Relaxed structures from a DFT study of the etch step (*O)Si(CH3)3 + HF(g) → (*O)SiF(CH3)2 + CH4(g) (HF replacing CH3) on α-cristobalite SiO2(101) with 2.4 OSiMe3 and 2.4 OH per nm²

They can include metastable forms and reference structures, such as a clean host or a free molecule. Learned potentials proposed many of the starting structures, and made any amorphous part.

A slab (C11FH45O64Si36), relaxed in r2SCAN+rVV10 with the first 40 atoms held:
157
Lattice="12.8567 0 0 -2.0524 12.6918 0 0 0 25" pbc="T T F"
H 7.08 2.814 6
H 3.353 5.987 6
H -0.375 9.16 6
H 8.755 12.333 6
H 1.73 0.184 6.474
H 10.859 3.357 6.474
H 7.132 6.53 6.474
H 3.405 9.703 6.474
O 5.86 1.102 7.332
O 2.133 4.275 7.332
O 11.262 7.448 7.332
O 7.535 10.621 7.332
Si 6.589 2.542 7.355
Si 2.862 5.715 7.355
Si -0.866 8.888 7.355
Si 8.264 12.061 7.355
Si 2.254 0.295 7.843
O 9.267 0.518 7.774
Si 11.383 3.467 7.843
O 5.539 3.691 7.774
Si 7.656 6.64 7.843
O 1.812 6.864 7.774
Si 3.929 9.813 7.843
O 10.941 10.037 7.774
O 0 2.816 7.898
O 9.129 5.989 7.898
O 5.402 9.162 7.898
O 1.675 12.335 7.898
Si 5.232 0.017 8.345
O 2.383 1.84 8.29
Si 1.505 3.19 8.345
O 11.512 5.013 8.29
Si 10.634 6.363 8.345
O 7.785 8.186 8.29
Si 6.907 9.536 8.345
O 4.058 11.358 8.29
O 7.806 2.577 8.414
O 4.078 5.75 8.414
O 0.351 8.923 8.414
O 9.481 12.096 8.414
Si 9.103 1.723 8.832
Si 5.376 4.892 8.849
Si 1.649 8.068 8.843
O 10.411 2.671 8.866
O 6.682 5.844 8.866
O 2.957 9.016 8.865
Si 10.778 11.235 8.854
O -0.774 12.19 8.865
O 5.281 0.631 9.837
O 1.525 3.805 9.847
O 10.69 6.994 9.829
O 6.925 10.15 9.848
O 8.871 1.126 10.305
O 5.176 4.308 10.342
O 1.438 7.488 10.331
O 10.58 10.641 10.343
O 9.557 5.079 11.194
O 2.071 11.439 11.248
Si 4.812 0.209 11.321
O 0.455 1.908 11.293
Si 1.096 3.391 11.35
Si 10.218 6.553 11.306
O 5.818 8.244 11.253
Si 6.469 9.722 11.338
O 11.074 0.578 11.657
Si 9.581 1.173 11.748
O 7.341 3.767 11.774
Si 5.836 4.345 11.818
O 3.596 6.936 11.756
Si 2.102 7.544 11.8
O 9.104 7.595 11.835
O -0.137 10.098 11.815
Si -1.642 10.679 11.833
O 3.719 1.269 11.851
O -0.005 4.418 11.94
O 5.368 10.747 11.93
O 6.071 0.244 12.329
Si 12.529 0.897 12.289
O 9.674 2.687 12.317
O 2.369 3.453 12.339
Si 8.853 4.076 12.256
O 11.466 6.592 12.322
Si 5.082 7.25 12.299
Si 1.362 10.444 12.318
O 5.906 5.862 12.395
O 2.194 9.057 12.375
O 7.723 9.758 12.353
O -1.572 12.196 12.399
O 8.693 0.266 12.728
Si 3.601 2.536 12.848
O 4.949 3.432 12.806
O 1.209 6.643 12.783
Si 8.97 8.856 12.84
O 10.304 9.765 12.806
Si 5.289 12.081 12.848
Si -0.129 5.741 12.871
O 12.432 1.503 13.789
O 8.923 4.701 13.751
O 5.09 7.882 13.799
O 1.409 11.076 13.811
H 12.094 2.395 13.908
H 8.413 5.498 13.92
H 4.605 8.702 13.938
H 1.071 11.967 13.947
O 3.343 1.976 14.331
O 8.71 8.285 14.32
O -0.333 5.334 14.409
O 5.143 11.721 14.41
H 7.501 2.203 14.508
H -0.029 8.461 14.717
H 11.102 8.091 14.781
H 5.883 1.702 14.996
H 6.576 6.128 15.047
H 9.835 0.999 15.281
C 6.926 1.733 15.311
H 3.654 4.906 15.309
C -0.82 8.019 15.33
H 6.38 9.801 15.396
H 0.825 3.477 15.495
H 7.912 11.954 15.504
Si 7.596 0.035 15.692
H 5.093 3.995 15.771
Si -0.39 6.273 15.798
Si 8.025 8.002 15.777
C 9.453 0.157 15.862
Si 3.1 2.555 15.878
H 7.994 5.516 15.938
C 7.261 6.321 15.875
H 2.04 6.703 15.906
H 0.77 1.792 16.016
C 4.04 4.159 16.008
H 7.002 2.387 16.185
C 1.277 2.747 16.168
H -0.923 8.633 16.228
C 6.864 9.346 16.26
H 10.27 5.326 16.359
C 1.289 6.322 16.602
H 3.353 0.289 16.828
H 6.661 6.276 16.788
F 9.234 8.019 16.826
H 7.395 10.127 16.805
H 9.745 0.313 16.904
C 11.215 5.447 16.891
H 6.082 8.953 16.912
H 3.98 4.588 17.011
H 1.623 5.353 16.968
H 3.71 11.71 16.998
H 4.834 1.221 17.063
C 3.748 1.281 17.065
H 1.09 3.069 17.196
H 11.561 4.452 17.184
C 4.745 11.989 17.202
H 1.256 7.008 17.453
H 5.274 11.098 17.538
H 11.021 6.027 17.796
H 6.796 0.013 18.028
H 3.429 1.524 18.082
